Relaxed surfaces of Mg5Bi2Se2 (I-42d)

Miller indices refer to the conventional cell with roughly a = 12.8 Å, c = 25.6 Å. A slab's termination, or an adsorbate's site, needn't be the most stable one. Unless it was free, the lattice is the bulk crystal's, which may come from another functional.

A (112) slab (32 Bi, 80 Mg and 32 Se atoms), relaxed in r2SCAN+rVV10 with the first 56 atoms held:
144
Lattice="15.5943 0 0 0 17.8776 0 0 0 29.0343" pbc="T T F"
Se 4.114 11.053 11.933
Se 11.911 11.294 11.933
Se 0.298 9.168 11.962
Se 8.096 13.179 11.962
Se 4.204 6.91 12.1
Se 7.899 8.939 12.104
Se 0.102 13.408 12.104
Se 12.001 15.437 12.1
Bi 11.791 6.872 12.24
Bi 3.994 15.475 12.24
Bi 8.126 0 12.263
Bi 11.772 2.12 12.291
Bi 3.975 2.349 12.291
Bi 0.329 4.469 12.263
Se 7.833 4.699 12.338
Se 0.036 17.648 12.338
Mg 13.184 4.498 13.054
Mg 5.387 17.849 13.054
Mg 4.146 11.048 14.48
Mg 11.943 11.299 14.48
Mg 0.2 8.965 14.555
Mg 7.997 13.382 14.555
Mg 4.276 6.439 14.659
Mg 8.133 8.64 14.671
Mg 0.336 13.708 14.671
Mg 12.073 15.908 14.659
Mg 0.141 0.004 14.968
Mg 7.938 4.465 14.968
Mg 8.081 0.372 15.112
Mg 11.73 1.969 15.15
Mg 3.933 2.5 15.15
Mg 0.283 4.098 15.112
Mg 11.517 6.579 15.089
Mg 3.72 15.769 15.089
Bi 1.605 6.59 15.679
Bi 5.485 8.795 15.694
Bi 13.037 8.939 15.699
Bi 9.361 11.006 15.714
Bi 1.564 11.341 15.714
Bi 5.24 13.408 15.699
Bi 13.282 13.552 15.694
Bi 9.402 15.757 15.679
Se 13.265 0 15.858
Bi 5.32 0.144 15.93
Bi 13.117 4.325 15.93
Se 5.468 4.469 15.858
Se 9.113 6.584 15.932
Se 1.316 15.763 15.932
Se 1.504 2.029 15.959
Se 9.301 2.441 15.959
Mg 14.521 6.721 16.702
Mg 2.806 8.968 16.743
Mg 6.691 11.19 16.749
Mg 14.489 11.157 16.749
Mg 10.603 13.379 16.743
Mg 6.724 15.627 16.702
Mg 5.174 0.125 7.492
Mg 12.971 4.344 7.492
Bi 10.416 0.147 7.995
Bi 2.619 4.322 7.995
Bi 2.396 0.142 8.213
Bi 14.529 2.038 8.181
Bi 6.732 2.431 8.181
Bi 10.193 4.327 8.213
Bi 14.477 6.721 8.158
Mg 8.928 6.78 8.197
Bi 10.471 9.071 8.198
Bi 2.674 13.276 8.198
Mg 1.131 15.567 8.197
Bi 6.68 15.626 8.158
Mg 5.308 4.815 8.258
Mg 1.679 6.861 8.293
Mg 9.477 15.486 8.293
Mg 13.105 17.532 8.258
Mg 13.21 9.178 8.387
Mg 5.412 13.169 8.387
Se 6.516 6.933 8.849
Se 14.313 15.414 8.849
Se 2.803 8.989 8.901
Se 6.669 11.1 8.923
Se 14.466 11.247 8.923
Se 10.6 13.358 8.901
Mg 1.359 11.024 9.004
Mg 9.156 11.323 9.004
Mg 5.268 9.068 9.228
Mg 13.065 13.279 9.228
Mg 7.927 0.205 9.443
Mg 4.009 2.206 9.446
Mg 11.806 2.263 9.446
Mg 0.13 4.264 9.443
Mg 11.751 6.551 9.41
Mg 3.953 15.796 9.41
Mg 2.962 4.814 11.093
Mg 10.76 17.533 11.093
Mg 14.549 1.941 11.308
Mg 6.752 2.528 11.308
Mg 10.225 4.486 11.324
Mg 14.596 6.941 11.328
Mg 10.419 9.143 11.265
Mg 2.622 13.204 11.265
Mg 6.799 15.406 11.328
Mg 2.428 17.861 11.324
Mg 6.691 6.774 11.486
Mg 14.488 15.573 11.486
Mg 2.775 8.916 11.608
Mg 10.572 13.431 11.608
Mg 6.655 11.123 11.651
Mg 14.453 11.225 11.651
Mg 13.121 0.042 18.443
Mg 5.324 4.427 18.443
Mg 9.327 2.102 18.511
Mg 1.53 2.367 18.511
Mg 9.342 6.702 18.523
Mg 1.545 15.645 18.523
Mg 1.732 6.371 18.722
Mg 5.635 8.596 18.719
Mg 13.432 13.751 18.719
Mg 9.529 15.977 18.722
Mg 12.851 8.894 18.752
Mg 9.457 10.868 18.786
Mg 1.66 11.479 18.786
Mg 5.054 13.453 18.752
Mg 5.164 0.282 18.988
Mg 12.961 4.187 18.988
Se 10.773 0.229 19.318
Se 14.582 2.095 19.331
Se 6.785 2.375 19.331
Se 2.976 4.241 19.318
Se 2.539 0.092 19.428
Se 10.336 4.377 19.428
Se 6.841 6.374 19.381
Se 14.638 15.973 19.381
Se 10.47 8.683 19.518
Se 2.672 13.664 19.518
Bi 14.46 6.485 19.596
Bi 6.663 15.862 19.596
Bi 2.979 8.918 19.659
Bi 6.617 11.086 19.674
Bi 14.414 11.261 19.674
Bi 10.777 13.429 19.659
Mg 0.225 8.883 20.02
Mg 8.022 13.464 20.02
Mg 0.179 0.109 20.283
Mg 7.977 4.36 20.283

A (110) slab (32 Bi, 80 Mg and 32 Se atoms), relaxed in r2SCAN+rVV10:
144
Lattice="15.5943 0 0 -5.3466 14.6491 0 0 0 32.9036" pbc="T T F"
Bi 3.85 5.329 7.073
Bi 6.444 9.212 7.089
Mg 3.751 8.19 7.284
Se 1.412 1.419 7.558
Mg 6.374 6.465 7.72
Se 9.301 12.808 7.666
Mg 7.098 11.821 7.891
Mg 1.584 3.816 7.951
Mg 14.861 0.527 8.357
Bi -0.231 5.477 9.398
Bi 4.95 12.964 9.39
Mg 2.593 6.347 9.549
Bi 2.199 9.25 9.49
Se 4.995 1.665 9.582
Bi 8.031 5.278 9.56
Mg 5.082 9.949 9.596
Mg 2.644 0.688 9.721
Mg 5.186 4.16 9.654
Mg 8.113 8.312 9.722
Mg 2.297 12.012 9.68
Se -2.788 12.782 9.716
Mg 10.453 11.857 9.787
Se 13.211 1.821 9.898
Se 10.419 9.298 10.002
Mg 10.903 0.931 10.11
Mg -0.256 8.096 10.351
Mg 13.188 4.29 10.592
Mg 6.16 1.095 11.702
Se 1.126 1.863 11.744
Mg 6.445 6.366 11.748
Mg -1.718 11.717 11.672
Bi 9.031 1.989 11.826
Mg 6.62 12.096 11.798
Se 9.026 12.951 11.838
Mg 0.96 4.478 11.968
Bi 3.697 5.42 12.004
Bi 0.966 12.769 11.969
Mg 14.376 0.886 12.111
Mg 9.365 4.854 12.053
Mg 11.492 8.339 12.067
Bi 6.36 9.257 12.051
Mg 3.644 13.762 12.054
Se 11.787 5.667 12.182
Mg 3.565 8.343 12.197
Se -1.582 9.141 12.205
Mg 2.337 1.022 13.799
Mg 10.06 11.727 13.873
Se 13.044 2.112 14.015
Se -0.156 5.593 14.122
Bi -2.881 12.772 14.076
Mg 10.642 1.113 14.213
Mg 7.715 2.824 14.249
Bi 5.199 12.776 14.205
Bi 4.984 2.038 14.271
Mg 12.961 4.745 14.333
Bi 7.768 5.691 14.316
Mg -0.208 8.218 14.252
Se 10.287 9.172 14.267
Mg 2.431 11.62 14.277
Mg -0.234 13.847 14.329
Se 2.303 9.027 14.378
Mg 4.994 4.906 14.499
Mg 7.778 8.529 14.452
Mg 14.111 1.115 16.165
Mg 1.323 4.906 16.161
Bi 1.337 2.039 16.308
Se 11.566 5.721 16.319
Mg -1.533 11.547 16.322
Bi 8.856 12.779 16.264
Mg 11.524 8.324 16.41
Se -1.516 8.998 16.366
Mg 3.727 13.819 16.438
Mg 3.727 8.324 16.493
Se 6.281 8.998 16.538
Mg -4.07 13.819 16.465
Bi 9.135 2.039 16.596
Se 3.768 5.721 16.585
Mg 6.264 11.547 16.582
Bi 1.059 12.779 16.639
Mg 6.313 1.115 16.739
Mg 9.12 4.906 16.743
Mg 12.791 4.906 18.404
Mg -0.019 8.529 18.452
Se 10.101 9.027 18.526
Bi 12.781 2.038 18.633
Mg 5.164 4.745 18.57
Bi -0.029 5.691 18.587
Se 2.49 9.172 18.637
Mg 10.228 11.62 18.627
Mg 7.563 13.847 18.575
Mg 2.845 1.113 18.691
Mg -0.083 2.824 18.655
Mg 7.59 8.218 18.651
Bi -2.598 12.776 18.699
Se 7.642 5.593 18.782
Bi 4.916 12.772 18.827
Se 5.247 2.112 18.889
Mg 2.262 11.727 19.031
Mg 10.134 1.022 19.105
Se 3.99 5.667 20.721
Mg 11.362 8.343 20.706
Se 6.215 9.141 20.698
Mg 6.579 0.886 20.792
Mg 3.695 8.339 20.837
Mg -4.153 13.762 20.85
Mg 8.757 4.478 20.936
Mg 1.568 4.854 20.851
Bi 11.494 5.42 20.9
Bi -1.437 9.257 20.852
Bi 8.764 12.769 20.934
Bi 1.234 1.989 21.078
Mg -1.177 12.096 21.106
Se 1.229 12.951 21.065
Mg 13.957 1.095 21.201
Se 8.923 1.863 21.16
Mg -1.352 6.366 21.155
Mg 6.079 11.717 21.232
Mg 5.391 4.29 22.312
Mg 7.541 8.096 22.553
Mg 3.106 0.931 22.794
Se 2.622 9.298 22.901
Se 5.414 1.821 23.006
Mg 2.656 11.857 23.117
Mg 10.441 0.688 23.183
Mg 12.983 4.16 23.249
Mg 0.316 8.312 23.182
Mg 10.094 12.012 23.223
Se 5.009 12.782 23.187
Se 12.792 1.665 23.322
Bi 0.233 5.278 23.344
Mg -2.715 9.949 23.307
Mg 10.39 6.347 23.354
Bi 9.996 9.25 23.413
Bi 7.566 5.477 23.506
Bi -2.847 12.964 23.514
Mg 7.064 0.527 24.547
Mg 9.381 3.816 24.953
Mg -0.7 11.821 25.013
Mg -1.423 6.465 25.184
Se 1.504 12.808 25.238
Se 9.21 1.419 25.346
Mg 11.548 8.19 25.62
Bi 11.648 5.329 25.831
Bi -1.353 9.212 25.814

A (112) slab (32 Bi, 80 Mg and 32 Se atoms), relaxed in r2SCAN+rVV10 with the first 56 atoms held:
144
Lattice="15.5943 0 0 0 17.8776 0 0 0 29.1091" pbc="T T F"
Bi 9.18 6.819 11.75
Bi 1.383 15.528 11.75
Bi 12.815 0 11.77
Bi 9.138 2.067 11.786
Bi 1.341 2.402 11.786
Bi 5.018 4.469 11.77
Bi 13.059 4.614 11.765
Bi 5.262 17.733 11.765
Se 13.042 8.939 11.929
Se 5.245 13.408 11.929
Se 1.094 6.824 12.004
Bi 5.097 9.083 12.001
Se 1.281 10.968 12.03
Se 9.078 11.379 12.03
Bi 12.894 13.264 12.001
Se 8.891 15.523 12.004
Mg 2.584 0.029 12.814
Mg 14.266 2.218 12.82
Mg 6.469 2.251 12.82
Mg 10.381 4.441 12.814
Mg 6.502 6.688 12.773
Mg 14.299 15.659 12.773
Mg 13.237 4.841 14.639
Mg 1.314 6.794 14.628
Mg 13.053 8.934 14.555
Mg 1.309 11.084 14.635
Mg 9.106 11.263 14.635
Mg 5.256 13.413 14.555
Mg 9.111 15.553 14.628
Mg 5.44 17.506 14.639
Mg 9.278 6.987 14.719
Mg 1.481 15.36 14.719
Mg 9.248 1.952 14.761
Mg 1.451 2.518 14.761
Mg 4.888 4.495 14.752
Mg 5.044 9.238 14.84
Mg 12.841 13.109 14.84
Mg 12.685 17.852 14.752
Se 14.362 11.053 15.328
Se 6.565 11.294 15.328
Se 10.546 9.168 15.358
Se 2.749 13.179 15.358
Se 14.451 6.91 15.496
Se 2.552 8.939 15.5
Se 10.349 13.408 15.5
Se 6.654 15.437 15.496
Bi 6.445 6.872 15.635
Bi 14.242 15.475 15.635
Bi 2.78 0 15.659
Bi 6.426 2.12 15.687
Bi 14.223 2.349 15.687
Bi 10.577 4.469 15.659
Se 2.486 4.699 15.733
Se 10.283 17.648 15.733
Mg 7.838 4.498 16.45
Mg 0.04 17.849 16.45
Bi 7.581 8.972 7.84
Bi 15.375 13.292 7.833
Mg 6.39 6.352 7.918
Mg 2.137 8.979 7.887
Mg 14.084 10.812 7.873
Mg 6.364 11.462 7.884
Mg 9.926 13.365 7.856
Se 11.757 2.382 7.985
Se 7.764 4.279 8.039
Bi 3.578 6.619 7.951
Bi 11.41 15.7 7.97
Mg 14.219 15.876 7.989
Se 0.072 0.104 8.132
Se 3.823 2.012 8.117
Bi 11.33 10.978 8.131
Bi 3.599 11.349 8.108
Se 7.755 0.069 8.241
Mg 14.121 6.514 8.218
Mg 14.21 2.225 8.322
Mg 6.379 2.255 8.345
Se 15.563 4.413 8.25
Se 11.685 6.453 8.308
Se 3.888 15.693 8.27
Mg 6.387 15.854 8.326
Mg 10.359 0.362 8.388
Mg 10.203 8.419 8.496
Se 15.329 8.732 8.584
Se 7.522 13.61 8.588
Mg 2.511 4.158 8.704
Mg 2.315 13.748 8.788
Mg 2.552 17.777 8.873
Mg 5.013 8.941 9.182
Mg 12.777 13.331 9.183
Mg 11.684 2.443 10.526
Mg 7.835 4.471 10.598
Mg 3.958 2.149 10.732
Mg 15.49 0.009 10.767
Mg 11.866 6.94 10.828
Mg 0.077 4.78 10.885
Mg 7.823 9.32 10.946
Mg 4.084 15.38 10.937
Mg 7.95 17.6 10.886
Mg 3.487 6.819 10.985
Mg 15.559 12.964 10.961
Mg 11.288 15.529 10.992
Mg 11.491 10.916 11.125
Mg 3.709 11.394 11.112
Mg 15.5 8.961 11.248
Mg 7.721 13.381 11.261
Mg 14.223 11.031 17.932
Mg 6.593 11.513 17.945
Mg 2.725 13.298 17.946
Mg 10.515 8.979 17.957
Mg 14.361 6.595 18.062
Mg 2.639 8.847 18.111
Mg 10.429 13.672 18.143
Mg 6.797 15.83 18.136
Mg 2.649 4.288 18.255
Mg 10.342 17.855 18.425
Mg 6.081 6.564 18.625
Mg 13.848 15.785 18.648
Mg 2.705 0.401 18.715
Mg 6.336 1.927 18.703
Mg 14.085 2.449 18.717
Mg 10.438 4.025 18.674
Bi 7.661 8.957 18.85
Bi 15.5 13.372 18.924
Se 7.867 0.002 19.046
Se 0.115 4.55 19.002
Bi 4.024 15.74 18.986
Se 3.546 6.605 19.115
Se 11.448 15.699 19.171
Se 11.699 1.998 19.262
Se 3.937 2.45 19.337
Bi 11.808 6.531 19.253
Bi 15.535 0.128 19.434
Bi 7.671 4.34 19.446
Bi 4.063 10.97 19.39
Bi 11.775 11.346 19.373
Bi 0.009 8.898 19.572
Bi 7.909 13.58 19.579
Mg 9.073 6.745 19.742
Mg 1.353 15.596 19.747
Mg 9.039 11.065 20.024
Mg 1.254 6.487 20.121
Mg 1.381 11.36 20.116
Mg 5.17 13.468 20.104
Mg 12.822 8.915 20.202

A (103) slab (32 Bi, 80 Mg and 32 Se atoms), relaxed in r2SCAN+rVV10 with the first 56 atoms held:
144
Lattice="12.6414 0 0 -6.3207 22.8657 0 0 0 28.6598" pbc="T T F"
Mg -1.514 6.775 11.651
Mg -1.548 18.165 11.68
Mg 7.502 18.183 11.68
Mg 1.799 18.414 11.739
Se 0 8.881 12.057
Bi -3.364 20.359 12.123
Se 3.485 20.359 12.123
Se 6.321 8.971 12.19
Mg 1.799 22.304 12.507
Mg 4.807 11.077 12.596
Mg -5.14 22.534 12.567
Mg -1.548 22.552 12.566
Mg -1.604 10.79 12.777
Bi 2.961 1.864 13.022
Bi 9.68 1.926 12.98
Mg 1.406 4.284 13.089
Bi -0.038 13.163 13.112
Se 6.26 13.188 13.205
Mg 4.732 4.078 13.469
Mg 8.083 4.39 13.485
Mg 1.548 15.53 13.456
Mg 5.14 15.523 13.473
Se 9.481 6.574 13.708
Mg -1.799 15.491 13.709
Bi 3.16 6.474 13.775
Se 6.321 17.783 13.956
Mg 1.604 8.832 14.096
Bi 0 17.848 14.053
Mg 7.834 8.556 14.294
Mg 4.801 19.884 14.365
Mg -1.932 19.906 14.59
Se 3.391 10.614 14.736
Se 9.25 10.714 14.668
Se 6.381 21.905 14.831
Bi 0.038 21.982 14.89
Mg 1.932 12.66 15.149
Mg 11.235 1.08 15.248
Mg 7.91 1.51 15.199
Mg 7.841 12.861 15.254
Mg 4.559 1.408 15.495
Bi 0 3.574 15.491
Se -3.485 15.117 15.655
Bi 3.364 15.117 15.655
Bi 6.321 3.795 15.819
Mg 10.879 5.961 15.816
Mg 1.589 5.859 16.112
Mg 4.914 6.288 16.063
Mg -4.801 17.374 16.057
Mg 1.932 17.574 16.162
Bi 0.038 8.252 16.421
Se 6.381 8.329 16.48
Se -3.391 19.52 16.642
Se 3.391 19.621 16.575
Mg -1.932 10.328 16.72
Mg 4.801 10.35 16.945
Mg -4.807 21.678 17.016
Bi 6.231 9.339 7.536
Se 1.014 9.629 7.699
Se 3.227 20.871 7.692
Mg 3.468 8.863 7.754
Se -3.418 21.542 7.756
Mg 7.814 11.647 8.035
Bi 9.752 2.767 8.208
Bi 6.253 13.945 8.175
Mg 8.632 0.156 8.274
Bi 0.069 14.087 8.253
Mg -0.63 11.333 8.492
Se 3.037 2.976 8.567
Mg 1.94 0.771 8.733
Mg 4.828 11.6 8.802
Mg 1.604 16.32 9.032
Mg -1.578 16.356 9.089
Mg 8.644 5.121 9.286
Bi 0.122 18.686 9.266
Mg -4.879 20.65 9.52
Mg -1.674 20.883 9.458
Mg 1.879 4.917 9.58
Se 3.069 7.145 9.649
Se 9.743 7.299 9.591
Mg 5.727 16.202 9.603
Se 6.19 18.703 9.561
Mg 4.442 20.673 9.765
Mg 7.761 8.853 9.992
Mg 1.576 9.21 10.131
Bi 6.381 0.074 10.204
Bi -3.006 11.211 10.22
Se 6.299 22.802 10.29
Mg 11.289 2.332 10.537
Mg 4.623 2.417 10.514
Mg 8.044 2.354 10.557
Se 3.116 11.279 10.692
Mg 1.73 13.474 10.716
Mg -1.615 13.674 10.671
Mg 7.553 13.432 10.832
Se -0.113 4.616 11.104
Bi 6.369 4.686 11.113
Bi 3.361 15.924 11.212
Bi -3.467 15.889 11.256
Mg 4.849 7.034 11.476
Se 6.217 12.519 17.237
Mg 1.464 21.27 17.311
Bi 0.02 12.477 17.358
Bi 9.508 0.776 17.563
Se 3.064 0.879 17.552
Mg -1.787 14.898 17.748
Mg 1.667 3.018 17.916
Mg 11.067 3.28 17.925
Mg 4.989 14.703 18.014
Mg 1.667 14.826 18.088
Se 6.305 16.968 18.062
Mg 7.813 2.962 18.225
Bi 9.24 5.517 18.334
Bi 3.386 5.506 18.421
Bi 0.135 17.267 18.534
Mg 4.874 19.136 18.528
Mg 7.584 7.867 18.749
Mg 1.543 8.034 18.785
Mg -1.92 19.504 18.827
Mg -1.535 7.779 18.885
Mg 7.958 12.294 19.009
Mg 5.13 0.637 19.068
Se 3.396 9.867 19.073
Se 6.495 21.118 19.111
Mg 2.116 12.06 19.35
Se -0.135 21.27 19.261
Mg 11.539 0.37 19.434
Bi 9.383 9.941 19.432
Mg -1.553 12.117 19.647
Mg 5.867 4.934 19.833
Mg -4.546 16.729 19.836
Se 6.327 2.534 20.218
Mg 4.193 7.745 20.175
Mg 2.579 16.941 20.294
Bi 0.043 2.745 20.415
Bi -3.209 14.276 20.405
Bi 3.486 14.258 20.404
Mg 11.107 5.191 20.546
Mg 1.523 5.178 20.551
Mg -1.617 16.636 20.677
Se 6.422 7.122 20.936
Se 4.101 18.861 20.927
Mg 6.615 19.324 21.01
Bi 0.138 7.499 21.315
Bi -3.274 18.823 21.355

A (101) slab (16 Bi, 40 Mg and 16 Se atoms), relaxed in r2SCAN+rVV10 with the first 29 atoms held:
72
Lattice="12.6414 0 0 -6.3207 14.2559 0 0 0 25.4918" pbc="T T F"
Mg 7.727 2.113 10.725
Mg 4.389 9.162 10.885
Mg 1.762 2.401 11.017
Mg -1.52 9.293 11.069
Mg 11.052 2.122 11.158
Bi 6.358 7.21 11.654
Se 0.061 7.306 11.666
Bi 3.36 0.01 11.799
Bi 2.961 14.233 11.866
Mg 4.559 4.92 12.263
Mg -1.406 5.327 12.315
Mg 4.772 12.116 12.55
Mg 7.91 4.978 12.571
Mg -4.522 11.871 12.622
Mg 1.181 12.101 12.559
Bi 6.321 2.686 13.164
Bi 0 3.041 13.34
Se -2.836 9.991 13.252
Bi 2.956 9.991 13.252
Mg 1.589 0.749 13.933
Mg 1.181 7.882 13.945
Mg 8.119 8.112 13.882
Mg 4.772 7.866 13.954
Mg 4.914 0.4 14.188
Mg 10.879 0.806 14.241
Bi 2.961 5.75 14.638
Bi 9.68 5.716 14.705
Se 0.061 12.677 14.837
Bi 6.358 12.772 14.85
Bi -3.727 13.654 7.335
Se 0.9 5.891 7.381
Se 2.845 12.89 7.551
Se 5.831 5.919 7.758
Mg 3.341 6.304 8.335
Bi 0.097 1.28 8.518
Mg -3.999 10.91 8.539
Mg -0.365 4.131 8.564
Se 6.411 1.499 8.709
Mg 5.295 3.698 8.808
Se -2.845 8.637 8.943
Mg 1.805 11.192 8.865
Se 2.739 8.781 8.999
Mg 7.858 6.785 9.163
Mg 0.495 7.543 9.166
Mg 4.453 13.327 9.31
Mg -1.475 13.849 9.33
Bi 9.633 4.398 10.009
Mg -4.925 13.526 10.003
Se 3.197 4.355 10.191
Bi 6.318 11.132 10.319
Se -0.239 11.517 10.422
Mg -1.692 10.673 15.408
Mg 7.855 3.435 15.54
Mg 4.784 3.518 15.507
Mg 4.648 10.784 15.804
Mg -1.555 3.57 15.9
Mg 1.505 10.522 15.855
Mg 1.569 3.658 16.002
Se -0.15 8.671 15.966
Se 9.536 1.564 16.307
Bi 6.48 8.695 16.285
Mg 2.071 13.613 16.263
Bi 3.222 1.321 16.42
Mg -4.186 13.038 16.701
Mg 4.935 6.316 16.775
Mg -1.438 6.688 17.142
Mg 8.065 6.248 17.21
Se 2.961 11.648 17.49
Se -2.697 11.29 17.627
Se -0.13 4.544 17.668
Mg -3.558 8.935 17.755
Bi 6.318 4.104 17.915
